Relaxed point defects in SrCa3Cu4N4 (Imm2)

Each is one defect in a periodic cell, named by the atoms that it adds and removes. Nearby atoms may have rearranged, and its site needn't be the most stable one. Unless it was free, the lattice is the bulk crystal's, which may come from another functional.

N in place of one Sr atom (Ca12Cu16N17Sr3, charge -4, atomic moments summing to 0.7 μB), loosely relaxed in r2SCAN:
48
Lattice="-10.1515 0 0 -5.0758 0 8.7972 -5.0758 8.9549 0" pbc="T T T"
Ca -7.73 2.879 0.028
Ca -2.447 2.876 0.013
Ca -12.598 6.07 0.015
Ca -7.735 6.064 0.032
Cu -10.163 1.286 1.186
Cu -10.159 7.665 1.185
Cu -5.09 1.294 1.259
Cu -5.087 7.659 1.259
N -12.727 4.473 1.707
N -7.583 4.469 1.705
Sr -5.085 4.475 1.73
N -10.154 0.054 2.587
N -10.153 8.896 2.586
Ca -2.542 0.003 2.769
Ca -12.69 8.939 2.769
Cu -7.586 3.12 2.99
Cu -12.728 3.151 3.016
Cu -12.73 5.792 3.017
Cu -7.597 5.815 2.996
Ca -5.101 1.516 4.34
N -12.731 1.839 4.338
N -7.571 1.783 4.307
Ca -10.101 1.964 4.297
Ca -10.1 6.979 4.301
N -12.731 7.106 4.339
N -7.57 7.16 4.307
Ca -15.252 7.429 4.339
N -9.319 4.474 4.898
Cu -7.754 3.223 5.618
Cu -7.737 5.721 5.62
Cu -12.8 3.159 5.681
Cu -12.805 5.784 5.679
N -10.141 0.16 6.001
N -10.141 8.786 6.001
Sr -7.605 0.017 6.089
Sr -17.757 8.927 6.087
N -12.774 4.473 7.036
Ca -10.177 4.476 7.101
N -7.54 4.472 7.084
Cu -5.061 1.194 7.324
Ca -15.266 4.473 7.251
Cu -15.203 7.751 7.323
Cu -10.151 1.414 7.396
Cu -10.15 7.534 7.397
N -15.235 2.497 8.591
N -15.235 6.45 8.594
N -10.176 2.645 8.765
N -10.178 6.305 8.767

N in place of one Ca atom (Ca11Cu16N17Sr4, charge -1, atomic moments summing to 1.4 μB), loosely relaxed in r2SCAN:
48
Lattice="-10.1515 0 0 -5.0758 0 8.7972 -5.0758 8.9549 0" pbc="T T T"
N -5.078 2.723 0.044
Ca -7.632 2.925 0.013
Ca -2.52 2.924 0.01
N -10.151 6.225 0.09
Cu -5.083 7.562 1.078
Cu -10.161 1.264 1.186
Cu -10.157 7.623 1.341
Cu -5.097 1.363 1.36
N -12.675 4.53 1.741
N -7.622 4.536 1.747
Sr -5.076 4.542 1.746
Sr -10.149 4.365 1.902
N -15.232 8.819 2.374
N -5.08 0.011 2.629
Ca -7.751 0.146 2.843
Ca -2.406 0.148 2.848
Cu -12.78 3.199 3.072
Cu -7.499 3.2 3.072
Cu -12.675 5.874 3.064
Cu -7.617 5.885 3.066
Ca -15.23 7.323 4.167
Ca -5.078 1.643 4.37
N -12.906 1.938 4.38
N -7.409 1.93 4.374
N -12.73 7.192 4.374
N -7.578 7.201 4.38
Ca -10.145 7.393 4.369
N -10.157 0.396 5.271
Cu -12.801 3.246 5.675
Cu -7.521 3.239 5.671
Cu -12.723 5.873 5.708
Cu -7.581 5.875 5.708
N -5.076 0.031 6.128
Sr -12.696 0.13 6.1
Sr -7.605 0.121 6.094
N -15.218 8.905 6.466
N -12.692 4.526 7.035
N -7.61 4.521 7.027
Ca -10.15 4.434 7.083
Ca -15.224 4.483 7.205
Cu -15.225 1.38 7.446
Cu -10.133 7.566 7.352
Cu -15.229 7.456 7.571
Cu -10.144 1.329 7.709
N -10.148 6.195 8.606
N -15.226 2.69 8.771
Ca -17.779 6.114 8.785
Ca -12.678 6.116 8.792

N in place of one Ca atom (Ca11Cu16N17Sr4, charge -3), loosely relaxed in r2SCAN:
48
Lattice="-10.1515 0 0 -5.0758 0 8.7972 -5.0758 8.9549 0" pbc="T T T"
N -5.073 2.755 0.023
N -10.151 6.144 0.153
Cu -5.079 7.567 1.082
Cu -10.162 1.263 1.18
Cu -5.08 1.383 1.373
Cu -10.154 7.584 1.363
N -12.683 4.541 1.724
N -7.618 4.545 1.725
Sr -5.075 4.566 1.74
Sr -10.15 4.328 1.9
N -15.234 8.826 2.38
N -5.081 0.01 2.626
Ca -7.76 0.154 2.846
Ca -2.391 0.157 2.847
Cu -12.802 3.211 3.044
Cu -7.491 3.214 3.044
Cu -12.67 5.889 3.051
Cu -7.627 5.894 3.05
Ca -15.229 7.375 4.303
Ca -5.078 1.632 4.358
N -12.904 1.96 4.355
N -7.403 1.958 4.35
N -12.703 7.209 4.359
N -7.601 7.21 4.363
Ca -10.151 7.383 4.356
N -10.148 0.425 5.334
Cu -12.8 3.263 5.658
Cu -7.515 3.261 5.654
Cu -12.732 5.888 5.705
Cu -7.578 5.887 5.705
N -5.078 0.024 6.113
Sr -12.645 0.163 6.089
Sr -7.663 0.162 6.093
N -15.232 8.816 6.536
N -12.692 4.529 7.03
N -7.606 4.524 7.029
Ca -10.15 4.418 7.082
Ca -15.225 4.485 7.209
Cu -10.137 7.567 7.335
Cu -5.075 1.37 7.427
Cu -15.222 7.361 7.569
Cu -10.16 1.247 7.763
N -10.144 6.206 8.6
N -15.225 2.678 8.754
Ca -12.68 2.911 8.796
Ca -7.621 2.91 8.794
Ca -17.742 6.127 8.783
Ca -12.71 6.131 8.786

N in place of one Ca atom (Ca11Cu16N17Sr4, charge -2, atomic moments summing to 0.7 μB), loosely relaxed in r2SCAN:
48
Lattice="-10.1515 0 0 -5.0758 0 8.7972 -5.0758 8.9549 0" pbc="T T T"
N -5.071 2.731 0.026
Ca -7.625 2.924 0.011
Ca -2.528 2.927 0.003
N -10.143 6.19 0.104
Cu -5.075 7.566 1.084
Cu -10.179 1.267 1.188
Cu -10.154 7.599 1.338
Cu -5.08 1.367 1.366
N -12.671 4.54 1.729
N -7.619 4.544 1.741
Sr -5.069 4.551 1.757
Sr -10.145 4.335 1.909
N -15.246 8.827 2.375
N -5.081 0.001 2.623
Ca -7.76 0.147 2.846
Ca -2.414 0.154 2.847
Cu -12.792 3.203 3.047
Cu -7.496 3.202 3.055
Cu -12.668 5.887 3.055
Cu -7.623 5.898 3.058
Ca -15.231 7.387 4.285
Ca -5.086 1.631 4.362
N -7.415 1.938 4.362
N -12.913 1.955 4.361
N -12.712 7.203 4.367
N -7.595 7.211 4.376
Ca -10.152 7.38 4.363
N -10.144 0.476 5.323
Cu -7.524 3.247 5.66
Cu -12.799 3.26 5.661
Cu -12.738 5.883 5.708
Cu -7.576 5.884 5.708
N -5.074 0.018 6.123
Sr -7.637 0.147 6.109
Sr -12.669 0.17 6.1
N -15.236 8.853 6.497
N -12.687 4.526 7.033
N -7.607 4.525 7.023
Ca -10.153 4.417 7.082
Ca -15.221 4.464 7.197
Cu -10.116 7.555 7.34
Cu -5.076 1.364 7.441
Cu -15.183 7.365 7.514
Cu -10.205 1.281 7.736
N -10.135 6.197 8.609
N -15.226 2.68 8.761
Ca -17.762 6.115 8.788
Ca -12.672 6.112 8.794

N in place of one Cu atom (Ca12Cu15N17Sr4, charge +2), loosely relaxed in r2SCAN:
48
Lattice="-10.1515 0 0 -5.0758 0 8.7972 -5.0758 8.9549 0" pbc="T T T"
N -10.159 2.636 0.011
Ca -12.724 6.081 0.016
Ca -7.59 6.083 0.015
Cu -5.088 1.109 1.173
Cu -10.163 1.294 1.345
Cu -5.078 7.598 1.318
Cu -10.163 7.583 1.417
Sr -5.079 4.329 1.655
N -12.712 4.418 1.738
N -7.602 4.427 1.743
Sr -10.157 4.474 1.805
N -5.07 0.013 2.669
N -15.227 8.927 2.687
Ca -12.703 8.948 2.814
Ca -7.6 8.948 2.819
Cu -12.678 3.096 3.071
Cu -7.617 3.099 3.071
Cu -12.732 5.763 3.068
Cu -7.573 5.767 3.075
Ca -15.226 7.132 4.192
Ca -5.073 1.635 4.439
Ca -10.147 1.704 4.423
N -12.65 1.808 4.412
N -7.638 1.805 4.408
N -12.735 7.097 4.387
N -7.562 7.101 4.396
Ca -10.145 7.323 4.445
Cu -12.712 3.165 5.697
Cu -7.598 3.164 5.697
Cu -12.712 5.774 5.704
Cu -7.609 5.778 5.713
Sr -17.754 8.934 6.193
Sr -12.689 8.932 6.186
N -10.146 8.942 6.176
N -10.135 0.638 6.795
N -7.627 4.461 7.05
N -12.696 4.467 7.05
Ca -10.159 4.479 7.08
N -10.157 1.894 7.21
Ca -15.231 4.526 7.197
Cu -5.075 1.322 7.496
Cu -10.146 7.6 7.494
Cu -15.217 7.993 7.831
N -10.168 2.298 8.481
Ca -12.805 2.828 8.774
Ca -7.512 2.824 8.773
N -10.156 6.266 8.785
N -15.241 6.402 8.758

N in place of one Cu atom (Ca12Cu15N17Sr4, charge -2), loosely relaxed in r2SCAN:
48
Lattice="-10.1515 0 0 -5.0758 0 8.7972 -5.0758 8.9549 0" pbc="T T T"
Ca -12.707 6.073 0.033
Ca -7.611 6.072 0.034
Ca -7.494 2.848 0.057
Ca -2.662 2.852 0.066
N -5.077 2.885 0.231
Cu -10.157 1.337 1.316
Cu -10.166 7.681 1.275
Cu -5.087 7.681 1.268
Cu -5.08 1.426 1.353
N -12.677 4.512 1.798
Sr -10.154 4.468 1.764
N -7.638 4.503 1.792
Sr -5.081 4.58 1.912
N -10.167 0.006 2.631
N -5.088 0.022 2.63
Ca -2.55 0.007 2.848
Ca -7.627 0.011 2.851
Cu -7.637 3.15 3.104
Cu -12.684 3.15 3.1
Cu -12.63 5.843 3.123
Cu -7.692 5.836 3.118
Ca -15.238 7.238 4.305
Ca -5.09 1.612 4.404
N -12.697 1.829 4.405
N -7.641 1.826 4.405
N -7.659 7.141 4.422
N -12.673 7.152 4.425
Ca -10.167 7.365 4.426
Ca -10.171 1.618 4.455
Cu -12.708 3.175 5.714
Cu -7.617 3.173 5.714
Cu -12.705 5.816 5.746
Cu -7.607 5.811 5.748
N -15.248 8.736 5.92
Sr -12.646 0.036 6.229
Sr -7.694 0.046 6.248
N -5.094 0.014 6.159
N -10.175 0.769 6.862
N -12.689 4.469 7.067
N -7.615 4.464 7.069
Ca -15.233 4.449 7.212
Ca -10.155 4.378 7.287
Cu -15.248 7.428 7.327
Cu -15.234 1.352 7.484
Cu -10.155 7.613 7.468
N -15.229 2.655 8.793
N -15.233 6.322 8.792
N -10.156 6.314 8.785

N in place of one Cu atom (Ca12Cu15N17Sr4, charge +1, atomic moments summing to 0.4 μB), loosely relaxed in r2SCAN:
48
Lattice="-10.1515 0 0 -5.0758 0 8.7972 -5.0758 8.9549 0" pbc="T T T"
N -10.153 2.639 0.011
Ca -12.703 6.098 0.012
Ca -7.606 6.102 0.015
Cu -5.084 1.1 1.156
Cu -10.162 1.298 1.349
Cu -5.079 7.592 1.321
Cu -10.168 7.567 1.436
Sr -5.076 4.304 1.638
N -12.71 4.428 1.735
N -7.595 4.429 1.745
Sr -10.154 4.478 1.803
N -15.229 8.929 2.689
N -10.155 8.952 2.689
Ca -7.61 0.003 2.793
Ca -2.546 0.004 2.788
Cu -12.681 3.102 3.067
Cu -7.621 3.103 3.075
Cu -12.739 5.769 3.068
Cu -7.561 5.771 3.074
Ca -15.228 7.148 4.192
Ca -5.077 1.62 4.43
Ca -10.149 1.692 4.449
N -12.658 1.814 4.404
N -7.638 1.807 4.407
N -12.745 7.103 4.388
N -7.558 7.109 4.391
Ca -10.151 7.332 4.444
Cu -12.725 3.176 5.688
Cu -7.579 3.174 5.688
Cu -12.71 5.78 5.705
Cu -7.608 5.783 5.707
Sr -17.753 8.943 6.19
Sr -12.697 8.943 6.196
N -10.149 8.939 6.183
N -10.151 0.614 6.798
N -12.697 4.472 7.049
N -7.614 4.469 7.044
Ca -10.158 4.456 7.086
N -10.162 1.898 7.189
Ca -15.228 4.532 7.213
Cu -15.225 1.326 7.495
Cu -10.144 7.588 7.496
Cu -15.221 7.995 7.858
N -10.166 2.303 8.479
Ca -12.785 2.816 8.776
Ca -7.522 2.814 8.771
N -10.153 6.252 8.787
N -15.231 6.369 8.791

N in place of one Cu atom (Ca12Cu15N17Sr4, charge -1, atomic moments summing to 0.7 μB), loosely relaxed in r2SCAN:
48
Lattice="-10.1515 0 0 -5.0758 0 8.7972 -5.0758 8.9549 0" pbc="T T T"
N -10.151 2.64 0.004
Ca -12.709 6.062 0.037
Ca -7.614 6.066 0.039
N -10.163 6.305 0.004
Ca -7.506 2.871 0.075
Ca -2.66 2.869 0.076
N -5.081 2.871 0.22
Cu -10.155 1.323 1.316
Cu -5.086 1.412 1.338
Cu -10.167 7.677 1.267
Cu -5.089 7.676 1.27
N -12.679 4.514 1.814
Sr -10.159 4.459 1.772
N -7.644 4.513 1.815
Sr -5.086 4.578 1.902
N -5.086 0.013 2.616
N -15.24 8.95 2.636
Ca -7.627 0.007 2.842
Ca -2.548 0.008 2.839
Cu -12.682 3.149 3.107
Cu -7.636 3.153 3.116
Cu -12.638 5.843 3.133
Cu -7.681 5.844 3.132
Ca -15.238 7.23 4.303
Ca -10.161 1.627 4.417
Ca -5.085 1.615 4.391
N -12.69 1.828 4.41
N -7.635 1.823 4.409
N -12.685 7.162 4.433
N -7.641 7.16 4.432
Ca -10.163 7.356 4.42
Cu -12.711 3.181 5.712
Cu -7.615 3.175 5.712
Cu -12.728 5.83 5.761
Cu -7.594 5.827 5.759
N -15.24 8.735 5.973
N -5.087 0.016 6.148
Sr -12.684 0.045 6.234
Sr -7.645 0.046 6.242
N -10.17 0.837 6.772
N -12.699 4.468 7.063
N -7.618 4.464 7.06
Ca -15.237 4.422 7.221
Ca -10.161 4.389 7.29
Cu -15.255 7.372 7.316
Cu -15.228 1.349 7.486
Cu -10.152 7.615 7.466
N -10.159 6.326 8.781

Sr in place of one N atom (Ca12Cu16N15Sr5, charge +3), loosely relaxed in r2SCAN:
48
Lattice="-10.1515 0 0 -5.0758 0 8.7972 -5.0758 8.9549 0" pbc="T T T"
N -5.077 2.657 0.001
Ca -7.598 2.835 0.007
Ca -12.675 6.116 0.007
N -10.151 6.293 0.004
Cu -10.095 1.14 1.012
Cu -5.022 7.815 1.008
Cu -5.184 1.362 1.318
Cu -10.254 7.593 1.319
N -12.691 4.472 1.737
N -7.615 4.476 1.741
Sr -10.147 4.399 1.811
Sr -5.071 4.552 1.806
N -5.22 0 2.633
Ca -2.949 0.003 2.551
Ca -12.629 8.951 2.751
Cu -12.602 3.082 3.014
Cu -7.649 3.124 3.046
Cu -12.729 5.823 3.044
Cu -7.529 5.866 3.017
Sr -15.632 8.95 3.687
N -12.421 1.739 4.277
N -7.347 7.21 4.278
Ca -5.157 1.642 4.376
N -7.761 1.819 4.365
N -12.842 7.128 4.362
Ca -10.228 7.31 4.375
Ca -10.052 2.333 5.107
Ca -15.131 6.611 5.112
Cu -12.729 3.12 5.597
Cu -7.522 3.221 5.646
Cu -12.602 5.726 5.642
Cu -7.662 5.831 5.6
N -5.084 -0.001 6.033
Sr -12.724 0.002 6.192
Sr -12.694 8.95 6.171
N -15.232 8.951 6.171
N -12.687 4.413 6.941
N -7.61 4.536 6.942
Cu -5.082 1.356 7.343
Ca -15.224 4.392 7.284
Ca -10.148 4.557 7.28
Cu -10.155 7.597 7.342
Cu -10.14 1.268 7.597
Cu -15.214 7.682 7.6
N -15.249 2.621 8.712
N -10.176 6.331 8.71
Ca -7.629 2.862 8.789
Ca -12.705 6.087 8.792

Sr in place of one Cu atom (Ca12Cu15N16Sr5, charge +1), relaxed in r2SCAN:
48
Lattice="-10.1515 0 0 -5.0758 0 8.7972 -5.0758 8.9549 0" pbc="T T T"
Ca -12.679 6.096 0.021
N -4.906 2.815 0.145
Ca -2.512 2.909 0.051
Ca -7.735 3.022 0.118
Cu -10.154 7.728 1.223
Cu -10.135 1.343 1.291
Cu -15.213 7.681 1.256
Cu -4.868 1.518 1.522
N -12.659 4.51 1.802
Sr -10.155 4.509 1.828
N -7.612 4.505 1.758
Sr -5.056 4.59 1.857
N -10.14 0.01 2.601
N -5.062 0.034 2.625
Ca -7.584 8.953 2.746
Ca -7.61 0.013 2.831
Cu -7.659 5.828 3.028
Cu -12.689 3.142 3.104
Cu -7.606 3.153 3.091
Cu -12.632 5.838 3.109
N -7.672 7.089 4.312
Ca -15.2 7.264 4.295
Ca -10.138 1.559 4.372
Ca -5.083 1.642 4.45
N -12.665 1.812 4.402
N -7.619 1.842 4.397
N -12.672 7.134 4.413
Ca -10.201 7.33 4.381
Cu -7.614 3.167 5.708
Cu -12.692 5.778 5.715
Cu -7.613 5.758 5.654
Cu -12.619 3.099 5.758
Sr -17.863 8.772 5.958
N -15.224 8.8 6.007
N -5.1 0.017 6.137
Sr -7.644 0.02 6.208
N -12.651 4.452 7.05
N -7.572 4.49 7.029
Ca -15.228 4.449 7.184
Ca -10.095 4.51 7.262
Cu -15.151 7.421 7.306
Cu -15.144 1.353 7.472
Cu -10.141 7.64 7.458
Sr -10.974 1.032 7.857
N -15.208 2.677 8.784
Ca -12.65 6.127 8.794
N -15.197 6.324 8.774
N -10.129 6.343 8.767

Ca in place of one N atom (Ca13Cu16N15Sr4, charge +3), relaxed in r2SCAN:
48
Lattice="-10.1515 0 0 -5.0758 0 8.7972 -5.0758 8.9549 0" pbc="T T T"
Cu -5.09 1.294 1.244
Cu -10.16 7.665 1.244
Cu -10.115 1.347 1.267
Cu -15.186 7.611 1.265
Sr -5.032 4.45 1.734
N -12.647 4.453 1.735
Sr -10.109 4.509 1.736
N -7.571 4.504 1.736
N -10.053 0.001 2.587
N -5.065 0.002 2.597
Ca -2.498 0 2.642
Ca -7.55 0 3.011
Cu -12.621 3.121 3.023
Cu -7.576 3.126 3.042
Cu -12.656 5.83 3.043
Cu -7.549 5.834 3.026
Ca -10.115 1.748 4.242
Ca -15.192 7.208 4.242
N -12.602 1.801 4.304
N -7.526 7.157 4.304
Ca -5.013 1.65 4.352
N -7.602 1.824 4.402
N -12.679 7.132 4.403
Ca -10.088 7.306 4.351
Ca -12.682 0.003 5.72
Cu -12.631 3.114 5.665
Cu -7.584 3.166 5.665
Cu -12.667 5.793 5.667
Cu -7.559 5.843 5.666
N -4.901 0 6.11
Sr -7.519 0.001 6.232
N -12.648 4.488 6.968
N -7.572 4.469 6.967
Ca -10.111 4.448 7.101
Ca -15.186 4.508 7.101
Cu -10.29 1.184 7.427
Cu -15.082 1.366 7.393
Cu -10.003 7.589 7.391
Cu -15.366 7.773 7.427
N -15.152 2.645 8.722
N -10.148 2.557 8.671
Ca -7.559 2.813 8.741
Ca -12.657 3.059 8.739
Ca -17.735 5.901 8.74
Ca -12.635 6.146 8.743
N -10.08 6.312 8.722
N -15.227 6.4 8.673
Sr -12.767 0.001 8.785

Ca in place of one Cu atom (Ca13Cu15N16Sr4, charge +1), relaxed in r2SCAN:
48
Lattice="-10.1515 0 0 -5.0758 0 8.7972 -5.0758 8.9549 0" pbc="T T T"
Ca -12.698 6.104 0.016
Ca -7.618 6.109 0.017
N -5.082 6.333 0.023
N -10.158 6.356 0.008
Ca -9.982 1.152 1.141
Cu -5.087 1.312 1.309
Cu -10.163 7.663 1.336
Cu -5.093 7.462 1.486
N -7.62 4.444 1.741
N -12.693 4.458 1.748
Sr -10.16 4.565 1.727
Sr -5.077 4.41 1.819
N -5.078 0.003 2.676
N -15.255 8.745 2.867
Ca -12.639 8.84 2.906
Ca -7.644 8.864 2.877
Cu -7.709 3.046 2.992
Cu -12.604 3.073 3.015
Cu -12.69 5.778 3.097
Cu -7.614 5.769 3.089
Ca -5.076 1.623 4.371
N -12.681 1.825 4.368
N -7.636 1.818 4.362
N -12.644 7.094 4.411
N -7.661 7.089 4.398
Ca -10.162 1.543 4.487
Ca -10.147 7.327 4.453
Ca -15.234 7.227 4.56
Cu -7.634 3.186 5.649
Cu -12.688 3.19 5.657
Cu -12.615 5.797 5.709
Cu -7.706 5.792 5.701
Sr -12.687 0.002 6.2
N -10.154 0.003 6.205
Sr -7.623 0.001 6.212
N -5.079 0.038 6.184
N -12.651 4.505 7.014
N -7.665 4.498 7.009
Ca -15.236 4.631 7.096
Ca -10.151 4.505 7.192
Cu -5.092 1.53 7.297
Cu -10.152 1.356 7.501
Cu -15.227 7.667 7.536
Cu -10.141 7.748 7.614
N -15.254 2.882 8.571
Ca -7.635 2.934 8.722
Ca -12.645 2.954 8.698
N -10.153 2.663 8.791

Cu in place of one N atom (Ca12Cu17N15Sr4, charge +2), relaxed in r2SCAN:
48
Lattice="-10.1515 0 0 -5.0758 0 8.7972 -5.0758 8.9549 0" pbc="T T T"
Ca -7.397 2.844 0
Ca -2.682 2.86 0.01
Cu -10.072 3.034 0.025
Ca -7.631 6.041 0.01
Ca -12.677 6.054 0.015
Cu -10.175 1.135 1.251
Cu -5.074 1.301 1.317
Cu -5.081 7.58 1.283
Cu -10.156 7.659 1.3
N -7.643 4.429 1.745
N -12.659 4.447 1.761
Sr -5.069 4.458 1.821
Sr -10.155 4.804 2.135
N -15.225 8.889 2.621
N -10.153 8.951 2.655
Ca -12.663 8.941 2.8
Ca -7.643 8.939 2.795
Cu -12.655 3.102 3.066
Cu -7.64 3.097 3.061
Cu -12.723 5.799 3.09
Cu -7.581 5.785 3.076
Ca -10.151 1.617 4.395
Ca -5.078 1.627 4.438
N -12.689 1.803 4.383
N -7.613 1.804 4.385
N -12.681 7.103 4.391
N -7.617 7.093 4.372
Ca -15.227 7.343 4.399
Ca -10.15 7.357 4.438
Cu -12.699 3.133 5.699
Cu -7.606 3.135 5.7
Cu -12.686 5.767 5.686
Cu -7.638 5.766 5.674
N -10.153 0.002 6.15
Sr -17.745 8.937 6.193
Sr -12.709 8.939 6.198
N -10.149 8.914 6.206
Ca -15.243 4.847 6.874
N -12.714 4.444 7.026
N -7.589 4.457 7.023
Ca -10.138 4.471 7.168
Cu -10.139 1.338 7.464
Cu -15.224 7.643 7.49
Cu -10.137 7.553 7.501
Cu -5.088 1.132 7.615
N -10.122 2.638 8.789
N -10.157 6.23 8.787
N -15.233 6.31 8.789

Cu in place of one N atom (Ca12Cu17N15Sr4, charge +1, atomic moments summing to 0.5 μB), loosely relaxed in r2SCAN:
48
Lattice="-10.1515 0 0 -5.0758 0 8.7972 -5.0758 8.9549 0" pbc="T T T"
Ca -7.439 2.896 0.012
Ca -2.672 2.879 0.017
Ca -12.692 6.079 0.024
Ca -7.595 6.084 0.02
N -5.069 6.187 0.014
Cu -10.211 1.005 1.226
Cu -5.082 1.345 1.331
Cu -5.071 7.515 1.338
Cu -10.162 7.739 1.3
Sr -5.062 4.445 1.847
N -12.662 4.465 1.767
N -7.613 4.471 1.767
Sr -10.138 4.746 1.951
N -5.079 0.047 2.674
N -15.226 8.855 2.678
Ca -7.594 0.007 2.809
Ca -2.565 0.003 2.809
Cu -12.665 3.12 3.076
Cu -7.618 3.125 3.076
Cu -12.708 5.822 3.078
Cu -7.568 5.825 3.081
Ca -10.153 1.626 4.374
N -12.699 1.823 4.397
N -7.609 1.825 4.395
N -12.689 7.123 4.38
N -7.61 7.122 4.385
Ca -15.227 7.336 4.433
Ca -10.15 7.313 4.37
Ca -5.079 1.608 4.483
Cu -12.696 3.165 5.705
Cu -7.606 3.162 5.706
Cu -12.673 5.793 5.685
Cu -7.634 5.793 5.688
N -10.155 0.049 6.13
N -10.151 8.801 6.138
Sr -12.71 8.946 6.188
Sr -17.752 8.95 6.194
N -12.687 4.487 7.026
N -7.592 4.484 7.03
Ca -15.222 4.878 6.976
Ca -10.137 4.456 7.172
Cu -10.137 7.426 7.442
Cu -10.143 1.371 7.454
Cu -15.218 7.728 7.498
Cu -5.126 0.865 7.662
Cu -15.195 2.822 8.686
N -10.136 2.657 8.787
N -15.226 6.414 8.792

Cu in place of one Sr atom (Ca12Cu17N16Sr3, charge -1), loosely relaxed in r2SCAN:
48
Lattice="-10.1515 0 0 -5.0758 0 8.7972 -5.0758 8.9549 0" pbc="T T T"
N -5.072 2.7 0.065
Ca -7.731 2.88 0.052
Ca -2.406 2.877 0.053
Ca -12.562 6.069 0.051
Ca -7.732 6.066 0.052
N -5.067 6.247 0.064
Cu -10.16 1.294 1.267
Cu -5.082 1.318 1.321
Cu -15.23 7.625 1.323
Cu -10.155 7.648 1.268
N -12.218 4.474 1.774
Cu -10.147 4.483 1.818
N -8.079 4.474 1.78
Sr -5.07 4.475 1.83
N -10.154 0.017 2.639
N -10.15 8.928 2.638
Ca -12.688 8.948 2.827
Ca -7.613 8.949 2.824
Cu -12.506 3.154 3.07
Cu -7.79 3.157 3.076
Cu -12.508 5.79 3.072
Cu -7.791 5.787 3.078
Ca -10.146 1.714 4.342
Ca -10.147 7.232 4.343
Ca -5.072 1.562 4.411
N -12.725 1.841 4.373
N -7.576 1.839 4.375
N -12.725 7.105 4.375
N -7.573 7.104 4.378
Ca -15.221 7.382 4.411
Cu -12.709 3.165 5.706
Cu -7.58 3.161 5.711
Cu -12.717 5.781 5.708
Cu -7.584 5.78 5.712
N -10.148 0.14 6.113
N -10.148 8.807 6.113
Sr -12.685 8.95 6.149
Sr -17.762 8.951 6.15
N -12.69 4.472 7.059
N -7.597 4.47 7.063
Ca -15.22 4.472 7.282
Ca -10.145 4.473 7.259
Cu -5.07 1.217 7.422
Cu -15.223 7.73 7.423
Cu -10.142 1.442 7.477
Cu -10.14 7.506 7.477
N -15.217 2.543 8.677
N -15.221 6.401 8.677

Cu in place of one Ca atom (Ca11Cu17N16Sr4, charge -1), loosely relaxed in r2SCAN:
48
Lattice="-10.1515 0 0 -5.0758 0 8.7972 -5.0758 8.9549 0" pbc="T T T"
N -10.159 2.623 0.029
Ca -7.621 2.866 0.015
Ca -2.55 2.858 0.03
Ca -12.686 6.058 0.041
N -10.151 6.278 -0.001
Cu -5.093 1.289 1.272
Cu -10.156 7.61 1.309
Cu -5.09 7.622 1.316
Cu -10.196 1.293 1.357
N -7.634 4.482 1.732
Sr -5.091 4.448 1.775
N -12.692 4.452 1.79
Sr -10.15 4.403 1.868
N -10.168 8.941 2.626
N -15.276 8.931 2.682
Ca -7.628 8.907 2.816
Ca -7.695 0.096 2.874
Cu -12.663 3.095 3.102
Cu -7.536 3.156 3.077
Cu -12.701 5.821 3.089
Cu -7.625 5.811 3.072
Cu -10.646 1.228 4.41
Ca -5.009 1.587 4.408
N -12.633 1.77 4.4
N -7.375 1.892 4.384
N -12.728 7.137 4.392
N -7.668 7.087 4.404
Ca -15.245 7.34 4.414
Ca -10.205 7.359 4.408
Cu -12.676 3.116 5.707
Cu -7.535 3.176 5.707
Cu -12.718 5.786 5.699
Cu -7.646 5.77 5.727
Sr -7.686 0.104 6.107
N -15.289 8.929 6.121
Sr -17.799 8.908 6.2
N -10.196 8.942 6.172
N -12.7 4.455 7.028
N -7.638 4.464 7.078
Ca -15.248 4.445 7.231
Ca -10.157 4.43 7.16
Cu -10.198 1.334 7.414
Cu -5.093 1.317 7.508
Cu -15.242 7.592 7.469
Cu -10.188 7.584 7.472
N -10.159 2.626 8.748
Ca -12.697 6.07 8.792
N -10.148 6.282 8.782
